Relaxed point defects in Sc3V7C8 (I4/m)

Each is one defect in a periodic cell, named by the atoms that it adds and removes. Nearby atoms may have rearranged, and its site needn't be the most stable one. Unless it was free, the lattice is the bulk crystal's, which may come from another functional.

One interstitial H atom (C32HSc12V28), relaxed in r2SCAN with the lattice free:
73
Lattice="0 0 8.2901 6.8815 -6.8815 -12.4351 6.8815 6.8815 12.4351" pbc="T T T"
V 6.037 -4.596 -8.298
C 6.145 -4.765 -6.305
V 8.044 -4.228 -6.281
Sc 6.091 -4.752 -4.153
C 8.218 -4.052 -4.153
Sc 3.449 -3.424 -4.153
C 5.56 -2.613 -4.153
V 5.688 -2.594 -2.108
C 7.596 -2.125 -2.079
V 9.468 -1.201 -2.054
C 6.145 -4.765 -2.002
V 8.044 -4.228 -2.026
C 8.182 -4.161 -0.008
Sc 10.299 -3.439 -0.008
C 5.546 -2.701 -0.008
V 7.655 -2.267 -0.008
C 2.836 -1.344 -0.008
C 9.487 -1.328 -0.008
V 4.659 -0.818 -0.008
Sc 11.627 -0.798 -0.008
V 9.468 -1.201 2.037
V 5.688 -2.594 2.091
C 7.596 -2.125 2.062
V 2.66 -1.17 2.119
C 4.764 -0.722 2.066
C 11.639 -0.744 2.143
Sc 6.881 -0.007 2.064
C 2.123 0.73 2.143
C 8.999 0.708 2.066
V 11.103 1.156 2.119
V 7.692 -2.229 4.137
C 2.727 -1.308 4.137
C 9.575 -1.343 4.137
V 11.471 -0.852 4.137
V 4.621 -0.781 4.137
V 2.292 0.837 4.137
V 9.142 0.767 4.137
C 4.188 1.329 4.137
C 11.035 1.294 4.137
V 6.07 2.215 4.137
C 11.639 -0.744 6.13
C 2.123 0.73 6.13
V 2.66 -1.17 6.154
C 4.764 -0.722 6.207
Sc 6.881 -0.007 6.209
C 8.999 0.708 6.207
V 4.294 1.187 6.236
V 11.103 1.156 6.154
C 6.166 2.111 6.211
V 8.075 2.58 6.182
Sc 2.136 0.784 8.282
V 9.103 0.804 8.282
C 4.276 1.314 8.282
C 10.927 1.329 8.282
V 6.108 2.253 8.282
C 8.217 2.687 8.282
Sc 3.464 3.425 8.282
C 5.58 4.147 8.282
V 7.726 4.582 8.282
V 4.294 1.187 10.327
V 5.718 4.214 10.299
C 7.618 4.751 10.275
C 6.166 2.111 10.352
V 8.075 2.58 10.381
C 8.202 2.598 12.427
Sc 10.313 3.41 12.427
C 5.545 4.038 12.427
Sc 7.672 4.738 12.427
H 6.881 6.874 12.427
V 5.718 4.214 14.555
C 7.618 4.751 14.578
Sc 6.881 6.874 14.755
Sc 6.881 6.874 18.389
